Relaxed structures: In0.4375Ga0.5625As0.5Sb0.5/In0.625Al0.375As0.6875Sb0.3125 on InAs(001)

Each layer is strained to the substrate's lattice, and an alloy is one quasirandom cell.

Bulk In0.4375Ga0.5625As0.5Sb0.5, strained in its (001) plane (8 As, 9 Ga, 7 In and 8 Sb atoms), relaxed in r2SCAN+rVV10:
32
Lattice="8.6069 0 0 0 8.6069 0 0 0 12.0826" pbc="T T T"
Ga 4.243 4.288 0.626
Ga 4.323 0.019 0.705
Ga 0.071 4.371 0.689
In 8.569 8.545 0.807
As 2.193 4.347 2.009
Sb 6.421 4.238 2.15
As 2.29 8.575 2.093
As 6.3 0.062 2.202
In 2.214 2.176 3.523
Ga 6.368 2.05 3.638
In 2.311 6.443 3.641
In 6.294 6.547 3.768
Sb 8.533 2.093 5.096
Sb 0.039 6.494 5.235
Sb 4.355 2.144 5.325
As 4.258 6.493 5.434
In 8.559 4.247 6.827
Ga 4.327 4.4 6.75
Ga 4.245 8.543 6.869
In 0.098 0.043 6.963
Sb 2.268 4.224 8.349
As 2.298 0.065 8.399
Sb 6.319 4.337 8.462
Sb 6.357 8.574 8.491
Ga 2.326 2.06 9.846
Ga 6.295 2.163 9.949
In 2.199 6.525 9.948
Ga 6.411 6.44 10.059
Sb 0.034 2.205 11.243
As 4.277 2.127 11.386
As 8.533 6.395 11.366
As 4.381 6.478 11.475

A superlattice of the two layers (9 Al, 30 As, 13 Ga, 26 In and 18 Sb atoms), relaxed in r2SCAN:
96
Lattice="8.6069 0 0 0 8.6069 0 0 0 36.2691" pbc="T T T"
Ga 4.248 4.283 0.542
Ga 4.305 0.032 0.614
In 8.591 0.076 0.793
Ga 0.081 4.214 0.751
As 2.235 4.299 2.003
As 6.284 0.077 2.141
Sb 6.392 4.223 2.132
As 2.313 8.603 2.072
Ga 6.329 2.041 3.621
In 2.261 2.166 3.551
In 2.303 6.438 3.592
In 6.306 6.559 3.721
Sb 8.524 2.089 5.058
Sb 0.041 6.495 5.211
Sb 4.372 2.139 5.362
As 4.262 6.497 5.391
Ga 4.332 4.419 6.744
In 8.553 4.24 6.804
In 0.097 0.049 6.944
Ga 4.247 8.527 6.863
Sb 2.268 4.225 8.338
As 2.3 0.061 8.387
Sb 6.319 4.341 8.463
Sb 6.354 8.568 8.484
Ga 2.337 2.056 9.841
Ga 6.288 2.158 9.947
In 2.205 6.528 9.943
Ga 6.406 6.444 10.062
Sb 0.038 2.197 11.225
As 8.536 6.41 11.344
As 4.277 2.12 11.407
As 4.38 6.484 11.498
Ga 4.241 4.287 12.735
Ga 0.08 4.381 12.721
Ga 4.329 0.019 12.843
In 8.567 8.542 12.888
As 2.156 4.35 14.089
Sb 6.47 4.231 14.202
As 2.264 8.562 14.212
As 6.333 0.057 14.339
In 2.127 2.182 15.607
Ga 6.458 2.081 15.738
In 2.251 6.422 15.762
In 6.344 6.499 15.865
Sb 4.348 2.255 17.264
Sb 8.546 2.124 17.353
As 4.267 6.373 17.462
Sb 0.024 6.485 17.462
Al 8.588 4.281 18.917
Al 4.308 4.36 18.86
In 4.267 8.596 18.891
Al 0.013 0.031 18.999
As 2.168 4.272 20.184
As 6.425 4.297 20.2
As 6.521 0.037 20.319
As 2.063 0.047 20.392
In 6.414 6.437 21.748
In 6.441 2.203 21.844
In 2.186 6.394 21.771
In 2.148 2.237 21.899
As 4.315 6.429 23.317
As 4.318 2.186 23.417
As 8.571 2.31 23.429
Sb 8.588 6.35 23.45
In 0 0.127 24.891
In 4.306 8.571 24.857
Al 8.494 4.212 24.994
In 4.39 4.348 24.963
Sb 2.041 4.352 26.513
As 6.566 4.358 26.522
Sb 6.462 8.544 26.617
Sb 2.148 8.553 26.622
Al 6.609 6.317 28.052
In 6.492 2.265 28.159
Al 1.992 6.414 28.155
In 2.129 2.189 28.252
Sb 4.325 6.321 29.471
As 8.576 6.421 29.625
As 4.333 2.277 29.661
As 8.586 2.159 29.789
In 4.341 0.047 31.031
Al 8.581 8.576 31.03
Al 4.305 4.23 31.097
Al -0.001 4.314 31.054
As 2.055 0.004 32.394
As 2.156 4.291 32.365
As 6.452 4.283 32.366
As 6.564 0.012 32.474
In 2.12 2.154 33.948
In 6.367 6.418 33.913
In 2.234 6.45 33.9
In 6.491 2.189 33.998
As 4.287 2.137 35.483
Sb 8.606 6.359 35.535
As 4.3 6.476 35.537
As 0.025 2.239 35.556
